Computed properties of Ba2Au6MgTl5 (Pm)

Ba2Au6MgTl5 was derived from BaAu3In3 (Pmmn; itself a constructed crystal) by replacing 83.3% of the In by Tl in an ordered pattern, then replacing In by Mg.

r2SCAN: meta-GGA DFT (our DFT code), gave the structure
PBEsol: plane-wave DFT (our DFT code), relaxed for itself
PET-MAD-S 1.6: machine-learned potential, relaxed for itself
HISS: hybrid DFT (our DFT code), at the r2SCAN geometry

Computing times, on virtual CPUs of a shared AMD EPYC server
Method | k-points | One run
r2SCAN (our DFT code) | 7×4×4 | 2.1 min on 2 CPUs
r2SCAN (VASP) | 7×4×4 | not given
PBEsol (our DFT code) | 7×4×4 | 2.9 min on 1 CPU
HSE06 (our DFT code) | 7×4×4 | 96 s on 12 CPUs
HISS (our DFT code) | 7×4×4 | 1.9 min on 12 CPUs
PET-MAD-S 1.6 | n/a | under 1 s on 1 CPU
One run is the wall time to compute the 14-atom cell from scratch, at fixed geometry with those k-points, plus any analysis of its bands, orbitals and charges, which differs between methods.

HISS tends to make a metal's bands too wide and its moments too large, so a GGA is often nearer to measurement. HISS is a doubly range-separated hybrid on PBE, with exact exchange only at middle range. The density of states is a broadened average over interpolated bands, and can be 20% or more from the value at the Fermi level itself.

The crystal is monoclinic (Pm). Its primitive cell in POSCAR format:
Ba2Au6MgTl5
1.0
4.695 0 0
0 8.265 0.0117
0 0.012 9.3439
Tl Mg Ba Au
5 1 2 6
Direct
0 0.487 0.1417
0.5 0.9983 0.8542
0 0.8102 0.6179
0.5 0.6971 0.3895
0 0.2016 0.608
0.5 0.3217 0.3862
0 0.9946 0.2287
0.5 0.4968 0.7786
0 0.4973 0.4555
0.5 0.0208 0.519
0 0.7555 0.9187
0.5 0.7337 0.0869
0 0.2268 0.9134
0.5 0.2586 0.1018

Method | Formation energy (eV/atom) | Volume per atom (Å³) | Bulk modulus (GPa) | Density of states within 0.4 eV of E_F (states/eV per atom)
r2SCAN | −0.422 | 25.90 | n/a | 0.40
PBEsol | −0.365 | 24.82 | n/a | 0.41
PET-MAD-S 1.6 | −0.417 | 26.04 | 45 | n/a
HISS | n/a | n/a | n/a | 0.36

It has no band gap in r2SCAN. It has none in HSE06 or HISS either.

At 0 K, PET-MAD-S 1.6 finds no imaginary vibration in a supercell of 56 atoms.